Relaxed surfaces of SrSnP2O8 (C2/c)

Miller indices refer to the conventional cell with roughly a = 16.7 Å, b = 5.2 Å, c = 8.1 Å, beta = 115.8°. A slab's termination, or an adsorbate's site, needn't be the most stable one. Unless it was free, the lattice is the bulk crystal's, which may come from another functional.

A (311) slab (64 O, 16 P, 8 Sn and 8 Sr atoms), relaxed in r2SCAN with the first 40 atoms held:
96
Lattice="9.6746 0 0 1.1733 11.4241 0 0 0 27.1527" pbc="T T F"
O 6.777 5.516 11.427
O 6.182 8.343 11.702
O 1.229 8.209 11.82
Sr 4.952 1.717 11.921
P 5.387 4.98 11.896
O 1.964 5.387 11.877
P 10.157 4.902 11.964
Sn 2.921 7.196 12.125
Sn 7.758 7.196 12.125
Sr 9.39 1.25 12.329
P 5.359 9.489 12.286
O 4.612 6.182 12.43
O 3.877 9.005 12.373
P 10.129 9.411 12.354
O 9.334 6.048 12.548
O 8.739 8.875 12.823
O 0.409 3.729 12.993
O 5.615 4.001 13.091
O 6.923 1.082 13.504
O 1.089 10.195 13.474
O 5.755 9.996 13.648
O 1.915 0.883 13.679
O 7.063 7.076 14.062
O 2.594 7.349 14.16
O 3.939 2.203 14.329
O 3.344 5.03 14.604
O 8.066 4.895 14.722
P 2.549 1.666 14.798
O 8.801 2.073 14.78
Sr 3.288 9.827 14.823
P 7.319 1.589 14.866
Sn 4.92 3.882 15.027
Sn 9.757 3.882 15.027
P 2.521 6.175 15.189
Sr 7.726 9.361 15.232
O 1.774 2.869 15.333
O 1.039 5.691 15.275
P 7.291 6.098 15.257
O 6.496 2.734 15.45
O 5.901 5.561 15.725
O 2.91 7.235 7.76
O 7.75 7.104 7.942
O 1.803 2.447 8.409
O 7.03 2.657 8.494
O 9.568 8.811 8.479
O 7.967 0.312 8.574
O 2.951 0.202 8.655
O 4.73 8.712 8.81
P 3.294 8.084 8.907
P 8.208 8.171 8.886
Sr 7.745 4.873 9.116
O 7.296 9.4 9.107
O 5.571 0.738 9.277
P 7.029 1.365 9.274
O 2.428 9.324 9.279
Sn 10.468 10.433 9.273
Sn 5.623 10.459 9.256
P 2.114 1.328 9.37
Sr 2.633 4.486 9.474
O 0.792 0.595 9.87
O 3.293 7.105 10.156
O 8.447 7.427 10.252
O 2.808 1.897 10.609
O 9.771 4.422 10.579
O 7.386 1.594 10.744
O 4.774 4.205 10.753
O 9.852 10.387 11.177
O 5.422 10.663 11.259
O 7.256 0.414 15.894
O 2.826 0.69 15.975
O 7.904 6.872 16.4
O 5.292 9.484 16.408
O 9.87 9.18 16.544
O 2.907 6.655 16.574
O 4.231 3.65 16.901
O 9.385 3.973 16.997
O 2.211 10.483 17.283
Sr 10.045 6.591 17.678
P 10.564 9.749 17.782
Sn 2.21 0.645 17.879
Sn 7.055 0.619 17.897
O 0.576 1.753 17.874
P 5.649 9.713 17.878
O 7.107 10.339 17.876
O 5.382 1.677 18.045
Sr 4.933 6.204 18.036
P 9.384 2.993 18.246
O 7.948 2.365 18.342
P 4.47 2.907 18.267
O 9.727 10.876 18.497
O 4.711 10.765 18.579
O 3.11 2.267 18.674
O 5.648 8.421 18.659
O 1.2 8.631 18.744
O 4.928 3.974 19.211
O 9.768 3.843 19.392

A (20-1) slab (64 O, 16 P, 8 Sn and 8 Sr atoms), relaxed in r2SCAN with the first 42 atoms held:
96
Lattice="9.1351 0 0 -3.0055 10.0395 0 0 0 29.3897" pbc="T T F"
O 5.34 1.823 12.377
O 4.298 4.13 12.448
O 3.838 6.843 12.377
O 2.795 9.149 12.448
P -0.962 3.75 12.77
P -2.464 8.77 12.77
Sn 6.989 0.725 12.946
O 0.395 4.385 12.936
Sn 5.487 5.745 12.946
O -1.108 9.405 12.936
O 2.946 2.085 12.956
O 1.444 7.105 12.956
P 4.303 2.72 13.122
P 2.8 7.739 13.122
O 8.178 2.34 13.444
O 6.675 7.36 13.444
O 7.136 4.647 13.516
O 5.633 9.667 13.516
O 4.809 2.918 14.548
O 3.306 7.938 14.548
Sr 1.158 1.329 14.695
Sr -0.345 6.349 14.695
O 6.37 0.651 14.841
O 4.867 5.67 14.841
O 3.476 0.817 15.874
O 2.37 3.336 15.946
O 1.974 5.836 15.874
O 0.867 8.356 15.946
P 6.902 0.763 16.268
P 5.4 5.783 16.268
O 8.384 0.978 16.433
Sn 4.251 2.64 16.444
O 6.881 5.998 16.433
Sn 2.748 7.66 16.444
O 0.117 4.302 16.454
O -1.385 9.322 16.454
P 1.599 4.517 16.619
P 0.096 9.537 16.619
O 6.131 1.943 16.941
O 4.629 6.963 16.941
O 5.025 4.463 17.013
O 3.522 9.483 17.013
O 1.618 1.763 7.736
O 0.877 7.262 7.671
Sr 3.153 7.767 8.478
O 7.189 2.015 8.833
O 5.878 7.142 8.836
O 4.95 9.658 8.812
O 6.193 4.597 8.861
P 0.323 6.965 9.033
O -0.524 5.672 9.113
P 1.709 2.006 9.182
Sn 7.945 3.792 9.411
O 5.659 0.074 9.505
O 4.03 5.683 9.533
O -0.582 8.189 9.528
Sn -2.439 8.902 9.493
P 7.043 0.673 9.581
P 5.533 5.794 9.595
O 0.686 3.172 9.661
O 2.972 2.42 9.919
O 1.309 0.649 9.987
O 1.459 6.907 10.053
O 7.596 0.822 11.003
O 6.12 5.854 11.013
Sr 3.632 0.217 11.156
Sr 2.235 4.791 11.152
O 7.646 3.595 11.348
O 6.156 8.56 11.349
O 2.167 4.622 18.029
O 0.62 9.687 18.045
Sr 5.875 8.922 18.156
Sr 7.358 3.934 18.299
O 3.643 2.361 18.378
O 2.186 7.428 18.385
O 8.101 1.268 19.235
O -0.018 5.662 19.457
O -1.157 7.981 19.546
O 1.28 0.61 19.694
O 6.705 5.892 19.703
P 4.126 2.56 19.819
P 2.674 7.695 19.815
Sn 1.668 4.707 19.922
O 4.008 8.4 19.905
Sn -0.035 9.568 19.894
O 5.604 2.814 19.952
O 0.5 3.053 19.98
P 0.121 1.552 20.206
P -1.163 6.496 20.246
O 3.249 3.614 20.532
O 1.668 8.676 20.546
O 3.908 1.18 20.595
O 2.639 6.345 20.577
Sr 6.487 0.634 20.963
O -0.305 1.251 21.612
O -0.817 6.633 21.67

A (100) slab (64 O, 16 P, 8 Sn and 8 Sr atoms), relaxed in r2SCAN:
96
Lattice="8.1327 0 0 0 10.4797 0 0 0 30.4539" pbc="T T F"
Sr 6.032 3.88 8.111
Sr 1.966 6.6 8.111
O 4.802 1.814 8.312
O 0.736 8.666 8.312
O 0.348 4.31 8.509
O 4.415 6.169 8.509
P 5.186 1.399 9.714
P 1.12 9.081 9.714
O 5.944 0.067 9.755
O 1.824 2.712 9.827
O 5.89 7.768 9.827
O 1.878 10.413 9.755
P 1.028 4.012 9.857
P 5.094 6.468 9.857
O 6.188 2.549 10.149
O 2.026 5.202 10.054
O 6.092 5.277 10.054
O 2.121 7.931 10.149
O 4.098 1.358 10.783
O 0.032 9.122 10.783
O 0.139 4.027 11.091
O 4.205 6.453 11.091
Sn 2.167 1.272 11.256
Sn 6.233 9.208 11.256
Sn 6.346 3.951 11.617
Sn 2.28 6.529 11.617
O 0.243 1.347 11.797
O 4.31 9.132 11.797
O 4.383 3.869 11.957
O 0.317 6.61 11.957
O 6.422 0.166 12.742
O 2.356 10.314 12.742
O 2.543 2.52 12.926
O 6.61 7.96 12.926
P 7.475 1.27 13.026
O 2.465 5.054 13.015
O 6.532 5.426 13.015
P 3.409 9.209 13.026
O 6.726 2.651 13.135
P 3.4 3.795 13.128
P 7.466 6.685 13.128
O 2.659 7.829 13.135
O 8.107 1 14.363
O 4.041 9.48 14.363
O 4.012 3.825 14.508
O 8.078 6.654 14.508
Sr 2.431 1.023 15.227
Sr 6.498 4.157 15.227
Sr 2.431 6.322 15.227
Sr 6.498 9.457 15.227
O 0.851 3.825 15.946
O 4.917 6.654 15.946
O 4.888 1 16.091
O 0.822 9.48 16.091
O 6.27 2.651 17.319
P 1.463 3.795 17.326
P 5.529 6.685 17.326
O 2.203 7.829 17.319
P 5.52 1.27 17.428
O 2.397 5.054 17.439
O 6.464 5.426 17.439
P 1.454 9.209 17.428
O 2.319 2.52 17.527
O 6.386 7.96 17.527
O 6.573 0.166 17.712
O 2.507 10.314 17.712
O 0.479 3.869 18.496
O 4.546 6.61 18.496
O 4.619 1.347 18.657
O 0.553 9.132 18.657
Sn 6.649 3.951 18.837
Sn 2.583 6.529 18.837
Sn 2.696 1.272 19.198
Sn 6.762 9.208 19.198
O 4.724 4.027 19.363
O 0.658 6.453 19.363
O 0.764 1.358 19.671
O 4.831 9.122 19.671
O 6.808 2.549 20.304
O 2.741 7.931 20.304
O 2.837 5.202 20.4
O 6.903 5.277 20.4
O 3.039 2.712 20.627
P 3.835 4.012 20.597
P 7.901 6.468 20.597
O 7.105 7.768 20.627
O 7.051 0.067 20.699
P 7.809 1.399 20.74
P 3.743 9.081 20.74
O 2.985 10.413 20.699
O 4.514 4.31 21.945
O 0.448 6.169 21.945
O 0.06 1.814 22.142
O 4.127 8.666 22.142
Sr 6.963 3.88 22.343
Sr 2.897 6.6 22.343

A (10-1) slab (48 O, 12 P, 6 Sn and 6 Sr atoms), relaxed in r2SCAN with the first 28 atoms held:
72
Lattice="5.2398 0 0 0 15.0749 0 0 0 27.4494" pbc="T T F"
O 1.416 4.211 11.628
O 1.204 11.748 11.628
O 4.036 3.327 11.761
O 3.824 10.864 11.761
O 1.152 6.742 12.099
O 1.468 14.28 12.099
P 1.371 5.353 12.64
P 1.249 12.891 12.64
O 2.723 5.311 13.422
O 5.136 12.849 13.422
O 0.215 5.046 13.642
O 2.405 12.583 13.642
Sn 3.93 3.661 13.725
Sr 4.299 7.43 13.725
Sn 3.93 11.199 13.725
Sr 3.561 14.968 13.725
O 2.405 2.277 13.807
O 0.215 9.814 13.807
O 5.136 2.011 14.027
O 2.723 9.549 14.027
P 1.249 1.969 14.809
P 1.371 9.507 14.809
O 1.468 0.581 15.35
O 1.152 8.118 15.35
O 3.824 3.996 15.689
O 4.036 11.533 15.689
O 1.204 3.112 15.821
O 1.416 10.649 15.821
O 4.948 4.383 8.074
O 2.912 11.92 8.074
O 4.339 6.926 8.222
O 3.52 14.463 8.222
P 4.163 5.548 8.781
P 3.697 13.085 8.781
O 2.604 5.296 8.99
O 0.016 12.833 8.99
Sn 1.118 4.003 9.647
Sn 1.502 11.541 9.647
O 2.683 2.558 9.739
O 5.177 10.096 9.739
Sr 1.627 0.159 9.809
Sr 0.993 7.696 9.809
O 0.001 2.276 9.887
O 2.619 9.814 9.887
O 4.934 5.494 10.158
O 2.926 13.031 10.158
P 3.89 2.244 10.695
P 3.97 9.782 10.695
O 3.693 0.847 11.233
O 4.167 8.385 11.233
O 4.167 6.476 16.217
O 3.693 14.013 16.217
P 3.97 5.078 16.754
P 3.89 12.616 16.754
O 2.926 1.829 17.292
O 4.934 9.366 17.292
O 2.619 5.046 17.562
Sr 0.993 7.164 17.64
O 0.001 12.584 17.562
Sr 1.627 14.702 17.64
O 5.177 4.765 17.711
O 2.683 12.302 17.711
Sn 1.502 3.319 17.802
Sn 1.118 10.857 17.802
O 0.016 2.027 18.46
O 2.604 9.564 18.46
P 3.697 1.775 18.668
P 4.163 9.313 18.668
O 3.52 0.397 19.227
O 4.339 7.935 19.227
O 2.912 2.94 19.375
O 4.948 10.478 19.375
